Relaxed structures from a DFT study of the gas-phase ligand exchange Ni(CH2CHCH2)Cp + Al(CH3)3 → Ni(CH3)Cp + Al(CH2CHCH2)(CH3)2

They can include metastable forms and fragments. Learned potentials proposed many of the starting structures.

An intermediate (1 Al, 11 C, 19 H and 1 Ni atoms, singlet), relaxed in ωB97X-D3(BJ):
32
pbc="F F F"
Ni 0.022 0.136 -1.065
C 0.964 1.942 -1.1
H 2.023 1.824 -0.854
H 0.739 2.334 -2.094
C 0.027 2.051 -0.08
H -0.977 2.392 -0.361
C 0.293 1.882 1.36
H 1.304 2.226 1.631
H -0.455 2.394 1.98
C -0.359 -1.462 -2.491
H 0.354 -2.257 -2.708
C -0.506 -0.265 -3.194
H 0.079 0.064 -4.052
C -1.483 0.518 -2.485
H -1.804 1.523 -2.76
C -2.051 -0.274 -1.442
H -2.845 0.029 -0.762
C -1.297 -1.461 -1.38
H -1.426 -2.269 -0.663
Al 0.261 -0.1 1.693
C 1.565 -0.672 3.058
H 2.564 -0.217 2.941
H 1.2 -0.388 4.062
H 1.705 -1.767 3.075
C -1.491 -0.967 1.933
H -2.33 -0.536 1.366
H -1.458 -2.048 1.713
H -1.748 -0.883 3.005
C 1.504 -0.78 -0.117
H 1.358 -1.76 0.371
H 2.032 -1.006 -1.055
H 2.234 -0.201 0.474
